Relaxed surfaces of Tb2SiO5 (P21/c)

Miller indices refer to the conventional cell with roughly a = 9.1 Å, b = 7.0 Å, c = 6.7 Å, beta = 107.3°. A slab's termination, or an adsorbate's site, needn't be the most stable one. Unless it was free, the lattice is the bulk crystal's, which may come from another functional.

A (100) slab (40 O, 8 Si and 16 Tb atoms), relaxed in r2SCAN:
64
Lattice="6.7059 0 0 0 6.9218 0 0 0 30.9983" pbc="T T F"
O 0.838 0.524 7.838
O 4.19 2.936 7.838
O 2.035 4.911 7.801
O 5.388 5.472 7.801
Tb 5.337 0.764 8.046
Tb 1.985 2.697 8.046
Si 5.215 4.048 8.488
Si 1.862 6.334 8.488
O 3.17 0.441 8.609
O 6.523 3.02 8.609
O 4.966 4.316 10.138
O 1.613 6.066 10.138
O 5.38 0.807 10.198
O 2.028 2.654 10.198
Tb 3.156 0.833 10.912
Tb 6.509 2.628 10.912
Tb 2.83 4.355 11.404
Tb 6.183 6.028 11.404
O 0.959 0.957 12.151
O 4.312 2.504 12.151
O 0.657 4.281 12.171
O 4.01 6.102 12.171
Si 0.771 0.613 13.743
Si 4.124 2.848 13.743
O 2.901 3.956 13.712
O 6.254 6.427 13.712
O 5.309 3.771 14.36
O 1.956 6.611 14.36
Tb 0.825 4.453 14.487
Tb 4.178 5.93 14.487
O 3.887 1.555 14.647
O 0.534 1.906 14.647
O 6.172 5.015 16.351
O 2.819 5.367 16.351
Tb 2.528 0.992 16.511
Tb 5.881 2.469 16.511
O 4.75 0.31 16.639
O 1.397 3.151 16.639
O 0.452 0.495 17.286
O 3.805 2.966 17.286
Si 2.582 4.074 17.255
Si 5.935 6.309 17.255
O 2.696 0.82 18.828
O 6.049 2.641 18.828
O 2.393 4.417 18.848
O 5.746 5.965 18.848
Tb 0.523 0.894 19.594
Tb 3.876 2.567 19.594
Tb 0.196 4.294 20.086
Tb 3.549 6.089 20.086
O 4.678 4.268 20.801
O 1.325 6.115 20.801
O 5.093 0.856 20.861
O 1.74 2.605 20.861
O 0.183 3.902 22.39
O 3.536 6.481 22.39
Si 4.844 0.587 22.51
Si 1.491 2.873 22.51
Tb 4.721 4.225 22.952
Tb 1.368 6.158 22.952
O 1.318 1.45 23.197
O 4.671 2.011 23.197
O 2.515 3.985 23.161
O 5.868 6.397 23.161

A (10-1) slab (40 O, 8 Si and 16 Tb atoms), relaxed in r2SCAN:
64
Lattice="6.9218 0 0 0 9.5954 0 0 0 26.8527" pbc="T T F"
O 4.111 6.135 7.728
O 1.413 7.01 8.014
O 0.207 0.069 8.265
O 6.088 2.726 8.266
O 2.684 2.763 8.521
Tb 6.222 7.45 8.483
Si 2.889 6.777 8.644
Tb 4.381 4.148 8.792
Si 6.305 1.268 9.006
Tb 2.442 0.678 9.239
Tb 0.942 3.911 9.275
O 3.613 8.12 9.257
O 6.196 5.409 9.431
O 4.921 0.73 9.618
O 2.652 5.557 9.772
O 0.538 1.75 10.119
O 6.402 7.773 10.66
O 4.416 4.017 11.171
O 1.933 8.957 11.163
O 3.115 1.59 11.305
O 0.839 4.148 11.49
Tb 4.382 8.959 11.459
Tb 6.072 5.641 11.669
Si 0.595 8.333 11.762
Si 4.069 2.672 12.061
Tb 2.61 5.368 12.181
Tb 0.985 2.02 12.315
O 4.292 6.834 12.352
O 6.58 9.404 12.534
O 5.409 2.052 12.648
O 0.913 6.97 12.639
O 2.991 3.264 13.159
O 3.931 9.184 13.693
O 1.513 0.801 14.205
O 6.009 5.479 14.214
O 0.342 3.045 14.318
Tb 5.937 0.833 14.538
O 2.63 5.614 14.501
Tb 4.312 7.08 14.671
Si 2.853 0.181 14.792
Si 6.327 4.116 15.091
Tb 0.85 6.807 15.183
Tb 2.539 3.489 15.394
O 6.083 8.3 15.363
O 3.807 1.263 15.548
O 4.989 3.492 15.69
O 2.506 8.431 15.682
O 0.52 4.676 16.193
O 6.384 1.103 16.734
O 4.27 6.891 17.08
O 2.001 2.123 17.235
O 0.726 7.039 17.422
Tb 4.48 2.175 17.614
O 3.309 4.328 17.596
Tb 5.979 8.537 17.578
Si 0.617 1.585 17.847
Tb 2.541 8.3 18.061
Si 4.033 5.672 18.209
O 4.238 0.09 18.332
Tb 0.7 4.999 18.369
O 0.834 0.127 18.587
O 6.714 2.784 18.588
O 5.508 5.438 18.838
O 2.811 6.313 19.124

A (10-2) slab (80 O, 16 Si and 32 Tb atoms), relaxed in r2SCAN:
128
Lattice="6.9218 0 0 0 17.4286 0 0 0 29.4368" pbc="T T F"
O 3.03 1.401 7.686
O 0.43 10.116 7.686
O 4.517 3.496 8.741
O 5.866 12.211 8.741
Tb 1.147 1.388 8.845
Si 4.135 1.877 8.751
Tb 2.314 10.102 8.845
Si 6.248 10.592 8.751
O 5.499 0.994 8.977
O 0.925 3.553 8.987
O 4.884 9.708 8.977
O 2.536 12.268 8.987
O 6.459 6.94 9.341
O 3.924 15.655 9.341
Tb 6.145 4.735 9.658
Tb 4.238 13.449 9.658
O 2.091 7.962 9.873
O 1.37 16.677 9.873
Tb 2.718 4.278 10.021
Tb 0.742 12.992 10.021
O 3.081 1.945 10.095
O 0.38 10.659 10.095
Si 0.735 7.246 10.424
Si 2.726 15.96 10.424
Tb 4.626 8.013 10.537
Tb 5.757 16.728 10.537
O 4.323 5.739 10.663
O 6.06 14.453 10.663
O 1.076 5.736 11.027
O 2.385 14.45 11.027
O 0.396 1.435 11.075
O 3.065 10.149 11.075
O 6.789 8.107 11.546
O 3.593 16.821 11.546
O 6.018 3.765 11.826
O 4.365 12.479 11.826
Tb 2.513 1.495 12.202
Si 6.362 2.178 12.162
O 2.701 3.774 12.191
Tb 0.948 10.209 12.202
Si 4.021 10.892 12.162
O 0.76 12.488 12.191
O 5.047 1.312 12.446
O 5.336 10.027 12.446
O 4.005 7.473 12.699
O 6.377 16.187 12.699
Tb 4.344 5.158 12.857
Tb 6.039 13.873 12.857
Tb 0.896 4.7 13.235
Tb 2.565 13.414 13.235
O 0.507 2.373 13.403
O 2.954 11.087 13.403
O 1.527 8.394 13.582
O 1.934 17.108 13.582
O 6.119 5.994 13.945
Si 2.873 7.607 13.903
Tb 5.982 8.276 13.889
O 4.263 14.708 13.945
Si 0.588 16.321 13.903
Tb 4.401 16.991 13.889
O 2.563 6.022 14.247
O 0.898 14.736 14.247
O 3.159 1.748 14.412
O 0.302 10.462 14.412
O 3.763 8.369 15.025
O 6.62 17.084 15.025
O 4.359 4.095 15.19
O 6.024 12.81 15.19
Tb 0.94 1.841 15.548
Si 4.049 2.51 15.534
O 0.803 4.123 15.492
Tb 2.521 10.555 15.548
Si 6.334 11.225 15.534
O 2.658 12.838 15.492
O 5.395 1.723 15.854
O 4.988 10.438 15.854
O 6.415 7.744 16.034
O 3.968 16.459 16.034
Tb 6.026 5.417 16.201
Tb 4.357 14.131 16.201
Tb 2.578 4.959 16.58
Tb 0.883 13.673 16.58
O 2.916 2.644 16.738
O 0.545 11.358 16.738
O 1.586 0.09 16.991
O 1.875 8.805 16.991
O 4.221 6.343 17.246
Tb 4.409 8.622 17.235
O 6.162 15.057 17.246
Tb 5.974 17.337 17.235
Si 0.56 7.939 17.275
Si 2.901 16.653 17.275
O 0.904 6.352 17.611
O 2.557 15.067 17.611
O 0.132 2.01 17.891
O 3.328 10.724 17.891
O 5.846 4.381 18.41
O 6.526 8.682 18.362
O 4.537 13.096 18.41
O 3.857 17.396 18.362
O 2.599 4.379 18.774
O 0.862 13.093 18.774
Tb 2.296 2.104 18.9
Tb 1.165 10.818 18.9
Si 6.187 2.871 19.013
Si 4.196 11.586 19.013
O 3.841 8.173 19.342
O 6.542 16.887 19.342
Tb 4.203 5.84 19.416
Tb 6.179 14.554 19.416
O 4.831 2.155 19.563
O 5.551 10.869 19.563
Tb 0.777 5.382 19.779
Tb 2.684 14.097 19.779
O 0.463 3.177 20.096
O 2.998 11.891 20.096
O 5.997 6.564 20.45
O 4.386 15.278 20.45
O 2.038 0.409 20.46
O 1.423 9.123 20.46
Tb 4.607 0.015 20.591
Tb 5.775 8.73 20.591
O 2.405 6.621 20.696
Si 2.787 8.24 20.686
O 1.056 15.335 20.696
Si 0.674 16.954 20.686
O 6.491 0.001 21.751
O 3.891 8.716 21.751
